Relaxed structures from a DFT study of the etch step (*NH)(*O)SiF2 + HF(g) + H2O(g) → (*O)SiF3···*NH2 + H2O(g) (HF adding across the Si-N back bond, with H2O as the proton's relay; once the site has reacted with 1 HF) on amorphous Si2N2O with 1.7 NH2, 3.4 OH and 3.4 NH per nm²

They can include metastable forms, forms that only their symmetry keeps from distorting, and reference structures, such as a clean host or a free molecule. Many lattices were held, and may come from another functional. Learned potentials proposed many of the starting structures, and made any amorphous part.

A slab (3 F, 27 H, 38 N, 18 O and 35 Si atoms), relaxed in r2SCAN+rVV10 with the first 43 atoms held:
121
Lattice="10.922 0 0 0.0679 10.7905 0 0 0 25" pbc="T T F"
H 0.708 9.594 6
H 10.115 7.177 6.79
N 0.896 10.101 6.853
H 7.609 5.787 6.981
H 4.85 7.588 7.139
H 3.106 3.447 7.18
H 0.412 4.178 7.151
H 6.426 8.573 7.28
H 3.903 5.499 7.486
H 7.761 3.693 7.649
O 9.733 1.228 7.785
H 4.053 0.94 7.923
N 7.094 8.241 7.956
Si 10.594 10.637 7.956
N 2.712 3.195 8.079
Si 4.576 6.609 8.206
Si 7.427 6.565 8.23
Si 10.137 7.73 8.165
N 9.49 9.339 8.226
N 7.232 0.273 8.261
Si 1.631 9.395 8.302
H 3.095 9.39 8.338
N 7.762 3.069 8.437
Si 1.142 3.917 8.402
H 6.286 0.528 8.525
Si 8.35 1.501 8.583
N 0.922 7.84 8.628
Si 3.59 1.934 8.909
Si 7.85 9.495 8.861
N 6.018 6.035 9.082
N 8.939 6.819 9.06
N 0.775 10.541 9.269
N 3.588 7.161 9.469
O 0.424 2.97 9.571
N 1.164 5.246 9.554
Si 1.85 6.815 9.665
O 4.874 2.335 9.835
O 2.588 1.441 10.069
Si 8.107 3.356 10.133
N 8.503 1.684 10.305
N 9.365 4.446 10.44
Si 9.002 6.091 10.548
Si 0.161 4.258 10.594
Si 1.465 0.429 10.612
N 7.661 9.664 10.609
Si 6.16 5.464 10.72
N 6.689 3.831 10.954
Si 3.832 7.163 11.19
Si 7.772 0.544 11.262
Si 5.566 2.57 11.288
O 10.327 6.617 11.297
N 2.101 7.242 11.35
O 2.447 10.011 11.276
N 7.509 6.334 11.359
O 4.791 5.876 11.492
N 0.45 1.024 11.9
N 6.269 1.115 11.968
Si 1.802 8.758 12.082
N 0.137 9.089 12.127
O 4.403 8.339 12.167
O 4.574 3.368 12.269
N 0.402 4.006 12.333
Si 7.969 9.214 12.307
N 8.809 10.728 12.537
Si 10.418 7.615 12.588
Si 10.475 10.609 12.705
Si 0.846 2.414 12.869
Si 7.965 6.426 13
N 8.814 7.918 12.989
N 2.457 2.25 13.344
Si 5.914 0.186 13.446
N 6.63 9.339 13.385
Si 3.713 3.358 13.612
Si 10.663 5.028 13.712
N 8.907 5.157 13.689
N 0.348 6.676 13.717
N 2.321 8.617 13.729
Si 3.976 8.982 13.658
N 4.295 10.683 13.74
O 3.339 4.841 14.154
O 10.911 2.153 14.255
N 6.827 6.48 14.255
O 10.712 10.488 14.345
Si 3.25 1.139 14.435
O 6.613 0.97 14.706
Si 6.468 8.125 14.672
N 4.408 2.39 14.846
O 6.785 3.685 14.761
Si 1.389 7.579 14.776
Si 7.639 5.056 14.94
N 4.805 8.306 15.007
N 0.331 4.528 15.232
Si 0.345 0.909 15.251
Si 6.042 2.358 15.36
H 10.942 9.158 15.372
N 2.02 0.67 15.527
H 4.321 7.552 15.484
H 0.1 3.638 15.634
Si 3.198 5.226 15.724
O 0.468 8.424 15.829
H 0.278 5.255 15.934
N 2.369 6.677 15.854
H 8.253 8.712 15.898
O 7.309 8.563 16.02
H 2.232 0.024 16.282
F 4.674 5.452 16.298
H 4.906 9.525 16.341
N 8.046 5.219 16.564
H 9.547 1.077 16.662
O 10.51 1.05 16.673
F 2.675 4.074 16.668
H 2.453 7.171 16.747
H 8.45 6.065 16.934
N 6.375 2.302 17.03
H 8.213 4.414 17.147
O 4.965 9.973 17.227
H 5.993 1.496 17.513
H 6.129 3.137 17.549
H 5.844 9.698 17.521
H 3.835 9.117 17.829
F 3.064 8.552 18.007

A slab (3 F, 27 H, 38 N, 18 O and 35 Si atoms), relaxed in r2SCAN+rVV10 with the first 43 atoms held:
121
Lattice="10.922 0 0 0.0679 10.7905 0 0 0 25" pbc="T T F"
H 0.708 9.594 6
H 10.115 7.177 6.79
N 0.896 10.101 6.853
H 7.609 5.787 6.981
H 4.85 7.588 7.139
H 3.106 3.447 7.18
H 0.412 4.178 7.151
H 6.426 8.573 7.28
H 3.903 5.499 7.486
H 7.761 3.693 7.649
O 9.733 1.228 7.785
H 4.053 0.94 7.923
N 7.094 8.241 7.956
Si 10.594 10.637 7.956
N 2.712 3.195 8.079
Si 4.576 6.609 8.206
Si 7.427 6.565 8.23
Si 10.137 7.73 8.165
N 9.49 9.339 8.226
N 7.232 0.273 8.261
Si 1.631 9.395 8.302
H 3.095 9.39 8.338
N 7.762 3.069 8.437
Si 1.142 3.917 8.402
H 6.286 0.528 8.525
Si 8.35 1.501 8.583
N 0.922 7.84 8.628
Si 3.59 1.934 8.909
Si 7.85 9.495 8.861
N 6.018 6.035 9.082
N 8.939 6.819 9.06
N 0.775 10.541 9.269
N 3.588 7.161 9.469
O 0.424 2.97 9.571
N 1.164 5.246 9.554
Si 1.85 6.815 9.665
O 4.874 2.335 9.835
O 2.588 1.441 10.069
Si 8.107 3.356 10.133
N 8.503 1.684 10.305
N 9.365 4.446 10.44
Si 9.002 6.091 10.548
Si 0.161 4.258 10.594
Si 1.464 0.432 10.614
N 7.657 9.67 10.613
Si 6.156 5.459 10.716
N 6.69 3.831 10.952
Si 3.833 7.16 11.188
Si 7.767 0.55 11.267
Si 5.55 2.582 11.303
N 7.505 6.338 11.344
O 10.334 6.599 11.304
N 2.098 7.239 11.346
O 2.446 10.014 11.275
O 4.793 5.878 11.488
N 0.452 1.031 11.912
N 6.273 1.127 11.984
O 4.408 8.345 12.144
Si 1.808 8.756 12.075
N 0.142 9.095 12.121
O 4.571 3.405 12.273
N 0.403 3.999 12.35
Si 7.964 9.223 12.316
N 8.811 10.732 12.539
Si 10.418 7.629 12.576
Si 10.475 10.612 12.713
Si 0.884 2.401 12.887
Si 7.954 6.448 12.977
N 8.817 7.919 12.966
N 2.495 2.262 13.318
N 6.633 9.326 13.404
Si 5.924 0.18 13.458
Si 3.718 3.428 13.643
Si 10.622 5.064 13.609
N 8.897 5.158 13.638
Si 3.986 8.973 13.643
N 0.34 6.67 13.704
N 2.333 8.591 13.713
N 4.309 10.667 13.719
O 3.301 4.854 14.244
N 6.829 6.467 14.237
O 0.071 2.175 14.319
O 10.733 10.498 14.343
Si 3.295 1.15 14.4
O 6.641 0.926 14.735
O 6.87 3.617 14.712
Si 6.45 8.1 14.689
N 4.461 2.377 14.792
Si 1.435 7.536 14.757
Si 7.622 5.03 14.879
N 4.778 8.263 14.989
Si 0.411 0.872 15.27
Si 6.064 2.336 15.347
N 0.031 4.586 15.342
H 4.292 7.473 15.406
H 10.903 9.052 15.445
N 2.082 0.65 15.497
H 0.32 3.618 15.48
H 0.762 5.196 15.739
N 2.318 6.546 15.836
O 0.547 8.376 15.848
H 10.068 4.754 15.88
Si 3.293 5.11 16.001
F 4.931 5.126 15.999
O 7.356 8.404 16.018
F 2.449 3.733 16.241
H 2.362 0.049 16.266
H 4.776 9.542 16.379
N 8.283 5.168 16.451
H 7.12 9.218 16.482
H 9.645 0.922 16.727
O 10.605 0.987 16.708
H 8.314 6.106 16.839
H 2.161 6.923 16.768
N 6.356 2.324 17.029
H 7.944 4.507 17.141
O 4.894 10.251 17.052
H 6.067 1.452 17.462
H 5.911 3.084 17.533
F 3.355 5.349 17.653
H 4.61 9.852 17.881

A slab (3 F, 27 H, 38 N, 18 O and 35 Si atoms), relaxed in r2SCAN+rVV10 with the first 43 atoms held:
121
Lattice="10.922 0 0 0.0679 10.7905 0 0 0 25" pbc="T T F"
H 0.708 9.594 6
H 10.115 7.177 6.79
N 0.896 10.101 6.853
H 7.609 5.787 6.981
H 4.85 7.588 7.139
H 3.106 3.447 7.18
H 0.412 4.178 7.151
H 6.426 8.573 7.28
H 3.903 5.499 7.486
H 7.761 3.693 7.649
O 9.733 1.228 7.785
H 4.053 0.94 7.923
N 7.094 8.241 7.956
Si 10.594 10.637 7.956
N 2.712 3.195 8.079
Si 4.576 6.609 8.206
Si 7.427 6.565 8.23
Si 10.137 7.73 8.165
N 9.49 9.339 8.226
N 7.232 0.273 8.261
Si 1.631 9.395 8.302
H 3.095 9.39 8.338
N 7.762 3.069 8.437
Si 1.142 3.917 8.402
H 6.286 0.528 8.525
Si 8.35 1.501 8.583
N 0.922 7.84 8.628
Si 3.59 1.934 8.909
Si 7.85 9.495 8.861
N 6.018 6.035 9.082
N 8.939 6.819 9.06
N 0.775 10.541 9.269
N 3.588 7.161 9.469
O 0.424 2.97 9.571
N 1.164 5.246 9.554
Si 1.85 6.815 9.665
O 4.874 2.335 9.835
O 2.588 1.441 10.069
Si 8.107 3.356 10.133
N 8.503 1.684 10.305
N 9.365 4.446 10.44
Si 9.002 6.091 10.548
Si 0.161 4.258 10.594
Si 1.465 0.43 10.61
N 7.655 9.666 10.61
Si 6.162 5.466 10.724
N 6.69 3.831 10.952
Si 3.836 7.165 11.186
Si 7.771 0.543 11.262
Si 5.568 2.572 11.286
O 10.334 6.616 11.291
N 2.103 7.24 11.349
O 2.447 10.015 11.273
N 7.511 6.328 11.373
O 4.792 5.877 11.493
N 0.446 1.026 11.895
N 6.274 1.122 11.978
O 4.41 8.353 12.143
Si 1.81 8.758 12.075
N 0.144 9.092 12.127
O 4.569 3.371 12.258
N 0.408 4.013 12.328
Si 7.961 9.212 12.311
N 8.806 10.727 12.538
Si 10.418 7.618 12.58
Si 10.471 10.609 12.696
Si 0.839 2.42 12.859
Si 7.975 6.428 13.019
N 8.817 7.919 12.973
N 2.449 2.266 13.33
Si 5.908 0.18 13.443
N 6.624 9.335 13.395
Si 3.708 3.371 13.599
Si 10.681 5.031 13.715
N 8.928 5.149 13.684
N 0.344 6.689 13.723
N 2.341 8.604 13.715
Si 3.999 8.975 13.651
N 4.288 10.687 13.707
O 3.357 4.859 14.145
O 10.9 2.152 14.243
N 6.875 6.475 14.309
O 10.705 10.492 14.341
Si 3.245 1.138 14.396
O 6.598 0.953 14.733
O 6.724 3.705 14.72
Si 6.461 8.112 14.697
N 4.394 2.39 14.83
Si 1.419 7.575 14.754
Si 7.683 5.012 14.942
N 4.805 8.281 14.975
Si 0.346 0.917 15.239
N 0.358 4.518 15.221
Si 6.022 2.369 15.337
H 0.102 9.22 15.258
N 2.021 0.656 15.486
H 0.109 3.623 15.6
H 4.285 7.686 15.606
Si 3.219 5.234 15.716
O 0.535 8.509 15.788
N 2.352 6.671 15.874
H 0.282 5.213 15.958
O 7.411 8.567 15.973
H 7.424 9.526 16.085
H 2.294 10.734 16.179
F 4.699 5.453 16.279
N 8.182 4.999 16.545
O 10.551 1.039 16.681
H 9.598 1.168 16.707
F 2.701 4.094 16.677
H 1.985 6.814 16.813
H 9.053 5.401 16.864
N 6.351 2.336 17.015
H 10.227 8.375 17.005
H 7.933 4.191 17.101
H 8.737 7.999 17.177
H 6.187 1.464 17.499
H 5.943 3.087 17.561
O 9.579 8.051 17.669
F 10.794 5.968 17.782
H 10.239 6.808 17.83

A slab (3 F, 27 H, 38 N, 18 O and 35 Si atoms), relaxed in r2SCAN+rVV10 with the first 43 atoms held:
121
Lattice="10.922 0 0 0.0679 10.7905 0 0 0 25" pbc="T T F"
H 0.708 9.594 6
H 10.115 7.177 6.79
N 0.896 10.101 6.853
H 7.609 5.787 6.981
H 4.85 7.588 7.139
H 3.106 3.447 7.18
H 0.412 4.178 7.151
H 6.426 8.573 7.28
H 3.903 5.499 7.486
H 7.761 3.693 7.649
O 9.733 1.228 7.785
H 4.053 0.94 7.923
N 7.094 8.241 7.956
Si 10.594 10.637 7.956
N 2.712 3.195 8.079
Si 4.576 6.609 8.206
Si 7.427 6.565 8.23
Si 10.137 7.73 8.165
N 9.49 9.339 8.226
N 7.232 0.273 8.261
Si 1.631 9.395 8.302
H 3.095 9.39 8.338
N 7.762 3.069 8.437
Si 1.142 3.917 8.402
H 6.286 0.528 8.525
Si 8.35 1.501 8.583
N 0.922 7.84 8.628
Si 3.59 1.934 8.909
Si 7.85 9.495 8.861
N 6.018 6.035 9.082
N 8.939 6.819 9.06
N 0.775 10.541 9.269
N 3.588 7.161 9.469
O 0.424 2.97 9.571
N 1.164 5.246 9.554
Si 1.85 6.815 9.665
O 4.874 2.335 9.835
O 2.588 1.441 10.069
Si 8.107 3.356 10.133
N 8.503 1.684 10.305
N 9.365 4.446 10.44
Si 9.002 6.091 10.548
Si 0.161 4.258 10.594
Si 1.463 0.433 10.611
N 7.65 9.662 10.617
Si 6.156 5.459 10.717
N 6.689 3.828 10.954
Si 3.838 7.17 11.188
Si 7.768 0.541 11.259
Si 5.568 2.566 11.289
N 7.508 6.328 11.343
O 10.329 6.613 11.301
N 2.103 7.24 11.349
O 2.441 10.014 11.273
O 4.788 5.875 11.487
N 0.45 1.031 11.902
N 6.273 1.114 11.975
O 4.416 8.356 12.147
Si 1.8 8.756 12.071
N 0.134 9.089 12.127
O 4.583 3.368 12.273
N 0.39 4.018 12.341
Si 7.956 9.218 12.33
N 8.805 10.731 12.537
Si 10.404 7.619 12.587
Si 10.469 10.613 12.693
Si 0.838 2.427 12.871
Si 7.939 6.429 12.985
N 8.8 7.91 12.976
N 2.451 2.283 13.339
N 6.64 9.343 13.447
Si 5.917 0.19 13.462
Si 3.716 3.381 13.611
Si 3.993 8.991 13.649
Si 10.653 5.038 13.729
N 8.893 5.168 13.704
N 0.33 6.693 13.736
N 2.336 8.609 13.708
N 4.29 10.704 13.707
O 3.369 4.874 14.155
N 6.755 6.446 14.182
O 10.908 2.158 14.262
O 10.704 10.496 14.335
Si 3.248 1.151 14.404
O 6.613 0.995 14.713
Si 6.433 8.084 14.706
O 6.724 3.722 14.838
Si 1.415 7.586 14.754
N 4.389 2.407 14.853
Si 7.612 5.077 14.918
N 4.785 8.309 14.984
Si 0.348 0.909 15.244
H 0.102 9.225 15.242
N 0.295 4.532 15.252
Si 6.013 2.358 15.386
N 2.024 0.661 15.49
H 0.072 3.634 15.64
H 4.255 7.74 15.63
Si 3.235 5.257 15.721
O 0.548 8.531 15.785
N 2.346 6.679 15.875
H 0.261 5.244 15.973
O 7.354 8.261 16.063
H 2.302 10.737 16.179
F 4.709 5.488 16.3
H 7.572 7.354 16.387
N 8.063 5.436 16.526
H 9.591 0.963 16.72
O 10.552 0.993 16.688
F 2.71 4.119 16.681
H 9.047 5.551 16.758
H 1.989 6.841 16.815
N 6.313 2.226 17.057
H 10.352 8.753 17.146
H 7.622 4.888 17.254
H 8.824 8.608 17.263
H 6.287 1.297 17.456
H 5.856 2.875 17.683
F 10.591 6.252 17.741
H 10.135 7.139 17.824
O 9.645 8.51 17.779

A slab (3 F, 27 H, 38 N, 18 O and 35 Si atoms), relaxed in r2SCAN+rVV10 with the first 43 atoms held:
121
Lattice="10.922 0 0 0.0679 10.7905 0 0 0 25" pbc="T T F"
H 0.708 9.594 6
H 10.115 7.177 6.79
N 0.896 10.101 6.853
H 7.609 5.787 6.981
H 4.85 7.588 7.139
H 3.106 3.447 7.18
H 0.412 4.178 7.151
H 6.426 8.573 7.28
H 3.903 5.499 7.486
H 7.761 3.693 7.649
O 9.733 1.228 7.785
H 4.053 0.94 7.923
N 7.094 8.241 7.956
Si 10.594 10.637 7.956
N 2.712 3.195 8.079
Si 4.576 6.609 8.206
Si 7.427 6.565 8.23
Si 10.137 7.73 8.165
N 9.49 9.339 8.226
N 7.232 0.273 8.261
Si 1.631 9.395 8.302
H 3.095 9.39 8.338
N 7.762 3.069 8.437
Si 1.142 3.917 8.402
H 6.286 0.528 8.525
Si 8.35 1.501 8.583
N 0.922 7.84 8.628
Si 3.59 1.934 8.909
Si 7.85 9.495 8.861
N 6.018 6.035 9.082
N 8.939 6.819 9.06
N 0.775 10.541 9.269
N 3.588 7.161 9.469
O 0.424 2.97 9.571
N 1.164 5.246 9.554
Si 1.85 6.815 9.665
O 4.874 2.335 9.835
O 2.588 1.441 10.069
Si 8.107 3.356 10.133
N 8.503 1.684 10.305
N 9.365 4.446 10.44
Si 9.002 6.091 10.548
Si 0.161 4.258 10.594
Si 1.464 0.43 10.611
N 7.66 9.666 10.61
Si 6.161 5.464 10.721
N 6.69 3.831 10.953
Si 3.835 7.164 11.188
Si 7.777 0.542 11.263
Si 5.574 2.567 11.281
O 10.335 6.607 11.294
N 2.103 7.238 11.349
O 2.448 10.012 11.267
N 7.51 6.329 11.364
O 4.79 5.873 11.491
N 0.45 1.02 11.904
N 6.278 1.12 11.972
Si 1.807 8.758 12.071
N 0.141 9.085 12.115
O 4.564 3.357 12.247
O 4.404 8.347 12.153
N 0.385 4.013 12.348
Si 7.964 9.214 12.313
N 8.811 10.727 12.539
Si 10.42 7.613 12.578
Si 10.475 10.599 12.706
Si 0.822 2.415 12.875
Si 7.954 6.439 13.012
N 8.818 7.916 12.972
Si 5.904 0.181 13.434
N 2.435 2.285 13.353
N 6.621 9.34 13.386
Si 3.717 3.366 13.592
Si 10.624 5.046 13.724
N 8.887 5.165 13.707
N 0.357 6.675 13.714
N 2.329 8.618 13.716
Si 3.991 8.986 13.653
N 4.279 10.7 13.689
O 3.385 4.87 14.118
O 10.907 2.124 14.266
N 6.811 6.484 14.261
O 10.71 10.455 14.345
Si 3.24 1.14 14.402
O 6.594 0.95 14.724
O 6.723 3.688 14.689
Si 6.461 8.13 14.698
N 4.392 2.392 14.831
Si 1.425 7.57 14.754
Si 7.595 5.048 14.94
N 4.808 8.328 14.99
Si 0.345 0.876 15.248
Si 6.024 2.363 15.33
N 0.041 4.526 15.34
H 10.901 9.097 15.39
N 2.025 0.644 15.497
H 10.282 3.834 15.638
H 0.943 4.117 15.553
H 4.286 7.756 15.639
Si 3.315 5.28 15.683
N 2.413 6.677 15.829
O 0.525 8.425 15.84
O 7.459 8.473 15.95
H 7.512 9.406 16.178
H 2.308 10.712 16.178
F 4.768 5.427 16.297
F 2.681 4.105 16.545
N 8.004 5.065 16.559
H 9.585 1.033 16.71
O 10.545 0.99 16.691
H 10.679 5.732 16.693
H 2.203 6.886 16.817
H 10.579 7.253 16.941
N 6.36 2.336 17.005
H 8.576 5.766 17.011
H 7.848 4.245 17.126
O 10.5 6.399 17.413
H 6.198 1.464 17.491
H 5.958 3.088 17.553
H 0.828 6.49 18.216
F 1.745 6.646 18.55

A slab (3 F, 27 H, 38 N, 18 O and 35 Si atoms), relaxed in r2SCAN+rVV10 with the first 43 atoms held:
121
Lattice="10.922 0 0 0.0679 10.7905 0 0 0 25" pbc="T T F"
H 0.708 9.594 6
H 10.115 7.177 6.79
N 0.896 10.101 6.853
H 7.609 5.787 6.981
H 4.85 7.588 7.139
H 3.106 3.447 7.18
H 0.412 4.178 7.151
H 6.426 8.573 7.28
H 3.903 5.499 7.486
H 7.761 3.693 7.649
O 9.733 1.228 7.785
H 4.053 0.94 7.923
N 7.094 8.241 7.956
Si 10.594 10.637 7.956
N 2.712 3.195 8.079
Si 4.576 6.609 8.206
Si 7.427 6.565 8.23
Si 10.137 7.73 8.165
N 9.49 9.339 8.226
N 7.232 0.273 8.261
Si 1.631 9.395 8.302
H 3.095 9.39 8.338
N 7.762 3.069 8.437
Si 1.142 3.917 8.402
H 6.286 0.528 8.525
Si 8.35 1.501 8.583
N 0.922 7.84 8.628
Si 3.59 1.934 8.909
Si 7.85 9.495 8.861
N 6.018 6.035 9.082
N 8.939 6.819 9.06
N 0.775 10.541 9.269
N 3.588 7.161 9.469
O 0.424 2.97 9.571
N 1.164 5.246 9.554
Si 1.85 6.815 9.665
O 4.874 2.335 9.835
O 2.588 1.441 10.069
Si 8.107 3.356 10.133
N 8.503 1.684 10.305
N 9.365 4.446 10.44
Si 9.002 6.091 10.548
Si 0.161 4.258 10.594
Si 1.464 0.43 10.612
N 7.662 9.662 10.608
Si 6.16 5.466 10.723
N 6.689 3.832 10.953
Si 3.831 7.169 11.19
Si 7.772 0.542 11.262
Si 5.568 2.57 11.288
O 10.329 6.615 11.295
N 2.1 7.242 11.349
O 2.446 10.012 11.271
N 7.512 6.334 11.364
O 4.795 5.884 11.496
N 0.452 1.024 11.903
N 6.27 1.113 11.967
Si 1.804 8.76 12.079
N 0.138 9.09 12.121
O 4.388 8.354 12.16
O 4.582 3.369 12.274
N 0.405 4.006 12.332
Si 7.969 9.21 12.305
N 8.808 10.725 12.537
Si 10.423 7.616 12.583
Si 10.474 10.607 12.706
Si 0.848 2.414 12.871
Si 7.976 6.424 13.005
N 8.82 7.917 12.99
N 2.459 2.263 13.345
Si 5.907 0.177 13.439
N 6.627 9.329 13.38
Si 3.72 3.362 13.617
Si 10.674 5.027 13.707
N 8.919 5.148 13.687
N 0.352 6.676 13.715
N 2.311 8.626 13.729
Si 3.97 8.983 13.667
N 4.288 10.687 13.724
O 3.361 4.85 14.163
O 10.913 2.148 14.257
N 6.85 6.472 14.269
O 10.705 10.482 14.348
Si 3.247 1.137 14.427
O 6.613 0.957 14.703
Si 6.438 8.109 14.659
O 6.771 3.686 14.759
Si 1.385 7.588 14.771
N 4.407 2.389 14.852
Si 7.655 5.038 14.937
N 4.798 8.276 14.973
Si 0.354 0.901 15.249
N 0.351 4.524 15.223
Si 6.043 2.348 15.353
H 10.932 9.155 15.384
N 2.023 0.654 15.514
H 0.109 3.638 15.629
H 4.281 7.646 15.569
Si 3.216 5.242 15.727
O 0.456 8.415 15.835
H 0.316 5.254 15.922
N 2.357 6.68 15.858
H 8.211 8.803 15.874
O 7.284 8.579 16.014
H 2.32 10.733 16.211
F 4.682 5.48 16.319
H 9.553 1.13 16.64
N 8.089 5.158 16.558
O 10.512 1.038 16.672
F 2.693 4.097 16.684
H 2.392 7.157 16.757
H 8.648 5.917 16.916
N 6.397 2.267 17.021
H 8.115 4.336 17.142
H 6.271 9.528 17.051
F 3.241 9.359 17.33
H 4.182 9.589 17.414
H 6.15 1.386 17.462
H 6.044 3.033 17.584
O 5.653 9.998 17.663
H 5.906 9.711 18.547

A slab (3 F, 25 H, 38 N, 17 O and 35 Si atoms), relaxed in r2SCAN+rVV10 with the first 43 atoms held:
118
Lattice="10.922 0 0 0.0679 10.7905 0 0 0 25" pbc="T T F"
H 0.708 9.594 6
H 10.115 7.177 6.79
N 0.896 10.101 6.853
H 7.609 5.787 6.981
H 4.85 7.588 7.139
H 3.106 3.447 7.18
H 0.412 4.178 7.151
H 6.426 8.573 7.28
H 3.903 5.499 7.486
H 7.761 3.693 7.649
O 9.733 1.228 7.785
H 4.053 0.94 7.923
N 7.094 8.241 7.956
Si 10.594 10.637 7.956
N 2.712 3.195 8.079
Si 4.576 6.609 8.206
Si 7.427 6.565 8.23
Si 10.137 7.73 8.165
N 9.49 9.339 8.226
N 7.232 0.273 8.261
Si 1.631 9.395 8.302
H 3.095 9.39 8.338
N 7.762 3.069 8.437
Si 1.142 3.917 8.402
H 6.286 0.528 8.525
Si 8.35 1.501 8.583
N 0.922 7.84 8.628
Si 3.59 1.934 8.909
Si 7.85 9.495 8.861
N 6.018 6.035 9.082
N 8.939 6.819 9.06
N 0.775 10.541 9.269
N 3.588 7.161 9.469
O 0.424 2.97 9.571
N 1.164 5.246 9.554
Si 1.85 6.815 9.665
O 4.874 2.335 9.835
O 2.588 1.441 10.069
Si 8.107 3.356 10.133
N 8.503 1.684 10.305
N 9.365 4.446 10.44
Si 9.002 6.091 10.548
Si 0.161 4.258 10.594
Si 1.465 0.431 10.614
N 7.655 9.671 10.612
Si 6.156 5.459 10.717
N 6.69 3.831 10.953
Si 3.834 7.16 11.188
Si 7.766 0.55 11.268
Si 5.551 2.583 11.304
N 7.506 6.337 11.344
O 10.336 6.598 11.303
N 2.098 7.239 11.346
O 2.446 10.016 11.277
O 4.792 5.876 11.487
N 0.449 1.028 11.912
N 6.277 1.131 11.994
O 4.408 8.348 12.137
Si 1.814 8.756 12.08
N 0.147 9.094 12.126
O 4.57 3.403 12.273
N 0.404 4 12.348
Si 7.962 9.218 12.312
N 8.808 10.729 12.539
Si 10.42 7.628 12.576
Si 10.472 10.608 12.712
Si 0.878 2.402 12.881
Si 7.956 6.445 12.978
N 8.818 7.918 12.963
N 2.488 2.268 13.312
N 6.633 9.321 13.401
Si 5.92 0.169 13.457
Si 3.712 3.43 13.639
Si 10.625 5.063 13.609
N 8.902 5.152 13.633
N 0.342 6.669 13.706
N 2.341 8.588 13.715
Si 3.999 8.959 13.651
N 4.304 10.663 13.699
O 3.296 4.852 14.245
N 6.826 6.45 14.232
O 0.071 2.179 14.317
O 10.708 10.498 14.347
Si 3.287 1.14 14.369
O 6.866 3.598 14.66
Si 6.45 8.089 14.687
O 6.622 0.902 14.763
N 4.451 2.367 14.783
Si 1.444 7.531 14.757
Si 7.618 5.012 14.861
N 4.796 8.259 14.98
Si 0.405 0.873 15.258
Si 6.056 2.34 15.326
N 0.034 4.586 15.344
H 10.904 9.044 15.434
N 2.077 0.612 15.462
H 0.349 3.628 15.485
H 4.287 7.556 15.506
H 0.748 5.215 15.746
N 2.319 6.542 15.841
O 0.563 8.386 15.845
H 10.063 4.728 15.877
Si 3.295 5.105 16.001
F 4.934 5.072 15.999
O 7.436 8.378 15.966
H 2.364 10.629 16.082
F 2.448 3.727 16.241
H 7.46 9.294 16.259
N 8.267 5.112 16.441
H 9.651 1.025 16.718
O 10.613 1.006 16.704
H 2.166 6.921 16.773
H 8.3 6.04 16.85
N 6.359 2.393 17.01
H 7.913 4.436 17.11
H 6.227 1.53 17.523
H 5.855 3.128 17.498
F 3.362 5.344 17.651
